Relaxed crystal structures

Ni4Bi2S (P4/mmm), relaxed in r2SCAN+rVV10:
{"group": "P4/mmm", "cell": {"a": 3.589, "c": 10.21}, "sites": [["Ni", "4i", 0, 0.5, 0.1269], ["Bi", "2g", 0, 0, 0.32], ["S", "1c", 0.5, 0.5, 0]]}

Ni4Bi2S (P63/mmc), relaxed in r2SCAN+rVV10:
{"group": "P6_3/mmc", "cell": {"a": 3.942, "c": 16.305}, "sites": [["Ni", "2a", 0, 0, 0], ["Ni", "4e", 0, 0, 0.1693], ["Ni", "2c", "1/3", "2/3", 0.25], ["Bi", "4f", "1/3", "2/3", 0.0836], ["S", "2d", "1/3", "2/3", 0.75]]}

Ni4Bi2S (P21), relaxed in r2SCAN+rVV10:
{"group": "P2_1", "cell": {"a": 4.032, "b": 5.569, "c": 10.564, "beta": 106.62}, "sites": [["S", "2a", 0.7674, 0, 0.0223], ["Ni", "2a", 0.294, 0.1426, 0.0682], ["Ni", "2a", 0.1883, 0.7314, 0.1442], ["Ni", "2a", 0.8456, 0.0508, 0.2291], ["Ni", "2a", -0.0108, 0.2207, 0.4778], ["Bi", "2a", 0.797, 0.5075, 0.2688], ["Bi", "2a", 0.4336, -0.0464, 0.3936]]}

Ni4Bi2S (Cmcm), relaxed in r2SCAN+rVV10:
{"group": "Cmcm", "cell": {"a": 3.522, "b": 39.689, "c": 3.556}, "sites": [["Ni", "4c", 0, 0.0209, 0.25], ["Ni", "4c", 0, 0.4786, 0.25], ["Ni", "4c", 0, 0.1659, 0.25], ["Ni", "4c", 0, 0.3337, 0.25], ["Bi", "4c", 0, 0.5702, 0.25], ["Bi", "4c", 0, 0.7172, 0.25], ["S", "4c", 0, 0.8655, 0.25]]}

Ni4Bi2S (P1), relaxed in r2SCAN+rVV10:
{"group": "P1", "cell": {"a": 5.49, "b": 5.589, "c": 43.852, "alpha": 88.24, "beta": 89.86, "gamma": 90.21}, "sites": [["Ni", "1a", 0.95, 0.13, 0], ["Ni", "1a", 0.1656, 0.5244, -0.0016], ["Ni", "1a", 0.348, 0.916, -0.0004], ["Ni", "1a", 0.5618, 0.315, -0.0018], ["Ni", "1a", 0.2564, 0.2283, 0.9589], ["Ni", "1a", 0.461, 0.6344, 0.9596], ["Ni", "1a", 0.661, 0.0277, 0.9597], ["Ni", "1a", 0.8565, 0.4308, 0.9594], ["Ni", "1a", 0.055, 0.828, 0.9598], ["Ni", "1a", 0.7588, 0.7394, 0.9207], ["Ni", "1a", 0.9579, 0.1378, 0.9208], ["Ni", "1a", 0.1584, 0.5398, 0.9209], ["Ni", "1a", 0.3594, 0.9388, 0.9209], ["Ni", "1a", 0.5591, 0.3401, 0.9209], ["Ni", "1a", 0.2596, 0.2484, 0.8818], ["Ni", "1a", 0.4591, 0.6465, 0.8818], ["Ni", "1a", 0.6575, 0.0491, 0.8818], ["Ni", "1a", 0.8611, 0.4485, 0.8818], ["Ni", "1a", 0.0597, 0.8506, 0.8817], ["Ni", "1a", 0.7601, 0.7578, 0.8434], ["Ni", "1a", 0.9619, 0.1583, 0.8427], ["Ni", "1a", 0.1598, 0.5573, 0.8426], ["Ni", "1a", 0.3611, 0.9581, 0.8428], ["Ni", "1a", 0.558, 0.3589, 0.8426], ["Ni", "1a", 0.4636, 0.6793, 0.8041], ["Ni", "1a", 0.6722, 0.0667, 0.8043], ["Ni", "1a", 0.8497, 0.4705, 0.8043], ["Ni", "1a", 0.059, 0.8561, 0.8042], ["S", "1a", 0.2618, 0.2181, 0.0273], ["Bi", "1a", 0.7601, 0.7174, 0.0161], ["Ni", "1a", 0.2716, 0.2267, 0.0756], ["Bi", "1a", 0.2718, 0.7073, 0.0681], ["Bi", "1a", 0.7721, 0.2016, 0.0683], ["Ni", "1a", 0.0253, -0.0718, 0.1149], ["Ni", "1a", 0.5218, -0.0688, 0.1146], ["S", "1a", 0.2732, 0.2208, 0.1237], ["S", "1a", 0.7706, 0.634, 0.1124], ["Ni", "1a", 0.7733, 0.6147, 0.1616], ["Bi", "1a", 0.2733, 0.67, 0.1611], ["Bi", "1a", 0.7736, 0.1411, 0.1614], ["Ni", "1a", 0.0226, -0.0926, 0.2078], ["Ni", "1a", 0.5223, -0.093, 0.2078], ["S", "1a", 0.2736, 0.2045, 0.2039], ["S", "1a", 0.7718, 0.6097, 0.211], ["Ni", "1a", 0.271, 0.1939, 0.2532], ["Bi", "1a", 0.2706, 0.6678, 0.2533], ["Bi", "1a", 0.7714, 0.1511, 0.2536], ["Ni", "1a", 0.0197, -0.1189, 0.2991], ["Ni", "1a", 0.5208, -0.1188, 0.2991], ["S", "1a", 0.271, 0.1757, 0.3027], ["S", "1a", 0.7693, 0.586, 0.2957], ["Ni", "1a", 0.7696, 0.5715, 0.3451], ["Bi", "1a", 0.2692, 0.6135, 0.345], ["Bi", "1a", 0.7702, 0.097, 0.3454], ["Ni", "1a", 0.0196, -0.1413, 0.3905], ["Ni", "1a", 0.5175, -0.1413, 0.3905], ["S", "1a", 0.2695, 0.1559, 0.3865], ["S", "1a", 0.7675, 0.5628, 0.3946], ["Ni", "1a", 0.2676, 0.1418, 0.4356], ["Bi", "1a", 0.267, 0.6144, 0.4372], ["Bi", "1a", 0.7678, 0.0903, 0.4382], ["Ni", "1a", 0.0141, -0.1819, 0.4826], ["Ni", "1a", 0.5197, -0.1821, 0.4826], ["S", "1a", 0.2679, 0.115, 0.4849], ["S", "1a", 0.7661, 0.5224, 0.479], ["Ni", "1a", 0.7659, 0.5413, 0.5278], ["Bi", "1a", 0.2659, 0.5695, 0.5302], ["Bi", "1a", 0.767, 0.0595, 0.5326], ["Bi", "1a", 0.2662, 0.0079, 0.5734], ["Bi", "1a", 0.7671, 0.6484, 0.5866], ["Bi", "1a", 0.2681, 0.4739, 0.6208], ["Bi", "1a", 0.762, 0.1373, 0.6443], ["Bi", "1a", 0.2644, -0.1077, 0.6648], ["Bi", "1a", 0.2681, 0.5438, 0.7202], ["Bi", "1a", 0.7659, 0.2679, 0.7108], ["Bi", "1a", 0.7657, 0.79, 0.7574], ["Bi", "1a", 0.2608, 0.2677, 0.7887]]}

Ni3Bi2S2 (P1), relaxed in r2SCAN+rVV10:
{"group": "P1", "cell": {"a": 4.134, "b": 4.066, "c": 7.774, "alpha": 91.27, "beta": 93.94, "gamma": 92.94}, "sites": [["Ni", "1a", 0, 0.03, 0], ["Ni", "1a", 1.1063, 0.5337, 0.2002], ["Ni", "1a", 0.1361, 0.4104, 0.7167], ["S", "1a", 0.0654, 0.0299, 0.2834], ["S", "1a", 0.9938, 0.9075, 0.7263], ["Bi", "1a", 0.5621, 0.4987, -0.0185], ["Bi", "1a", 0.5522, 0.442, 0.4856]]}

Ni3Bi2S2 (Pmmn), relaxed in r2SCAN+rVV10:
{"group": "Pmmn", "origin": 2, "cell": {"a": 5.471, "b": 7.94, "c": 5.763}, "sites": [["Ni", "4c", 0, 0, 0], ["Ni", "2a", 0.25, 0.25, 0.3056], ["S", "4e", 0.25, 0.9789, 0.2899], ["Bi", "2a", 0.25, 0.25, 0.7692], ["Bi", "2b", 0.25, 0.75, 0.7479]]}

Ni4Bi2S (P-1), relaxed in r2SCAN+rVV10:
{"group": "P-1", "cell": {"a": 6.94, "b": 6.704, "c": 21.511, "alpha": 92.49, "beta": 90.04, "gamma": 74.11}, "sites": [["Ni", "2i", 0.2532, 0.7612, 0.1331], ["Ni", "2i", 0.7475, 0.2691, 0.1318], ["Ni", "2i", 0.5186, 0.0001, 0.1327], ["Ni", "2i", 0.9797, 0.5283, 0.1314], ["Ni", "2i", 0.3795, 0.3948, 0.2016], ["Ni", "2i", 0.1219, 0.1359, 0.0553], ["S", "2i", 0.6449, 0.1336, 0.2105], ["S", "2i", 0.11, 0.6573, 0.2099], ["S", "2i", 0.386, 0.871, 0.055], ["S", "2i", 0.8564, 0.3962, 0.0526], ["Bi", "2i", 0.1217, 0.1483, 0.1917], ["Bi", "2i", 0.6257, 0.6512, 0.1977], ["Bi", "2i", 0.3763, 0.3782, 0.0729], ["Bi", "2i", 0.8749, 0.8793, 0.0688], ["Bi", "2i", 0.3942, 0.4106, 0.3348], ["Bi", "2i", 0.8958, 0.4049, 0.3338], ["Bi", "2i", 0.2785, 0.897, 0.3525], ["Bi", "2i", 0.7759, 0.8939, 0.3532], ["Ni", "2i", 0.2985, 0.8044, 0.484], ["Ni", "2i", 0.7993, 0.8055, 0.4838], ["Ni", "2i", 0.3948, 0.4195, 0.4702], ["Ni", "2i", 0.8949, 0.4201, 0.4701], ["Ni", "2i", 0.4909, 0.0378, 0.446], ["Ni", "2i", 0.9918, 0.0375, 0.446], ["Ni", "2i", 0.5902, 0.6445, 0.4169], ["Ni", "2i", 0.089, 0.6452, 0.415], ["Ni", "2i", 0.6853, 0.2588, 0.4075], ["Ni", "2i", 0.1845, 0.2599, 0.4082]]}

Ni4Bi2S (Cmcm), relaxed in r2SCAN+rVV10:
{"group": "Cmcm", "cell": {"a": 3.997, "b": 21.17, "c": 5.274}, "sites": [["Ni", "4a", 0, 0, 0], ["Ni", "4c", 0, 0.4685, 0.25], ["Ni", "8f", 0, 0.1637, 0.0033], ["Bi", "4c", 0, 0.2739, 0.25], ["Bi", "4c", 0, 0.5958, 0.25], ["S", "4c", 0, 0.9186, 0.25]]}

Ni3BiS (Pmma), relaxed in r2SCAN+rVV10:
{"group": "Pmma", "cell": {"a": 5.305, "b": 3.954, "c": 6.993}, "sites": [["Ni", "2a", 0, 0, 0], ["Ni", "2c", 0, 0, 0.5], ["Ni", "2f", 0.25, 0.5, 0.1066], ["S", "2e", 0.25, 0, 0.2534], ["Bi", "2f", 0.25, 0.5, 0.7252]]}

Ni4Bi2S (C2/m), relaxed in r2SCAN+rVV10:
{"group": "C2/m", "cell": {"a": 13.52, "b": 3.654, "c": 10.443, "beta": 114.81}, "sites": [["Ni", "4i", 0.042, 0, 0.4098], ["Ni", "4i", 0.1544, 0, 0.8001], ["Ni", "4i", 0.318, 0, 0.5473], ["Ni", "4i", 0.4082, 0, 0.3878], ["Bi", "4i", 0.1915, 0, 0.0794], ["Bi", "4i", 0.4946, 0, 0.7918], ["S", "4i", 0.184, 0, 0.6026]]}
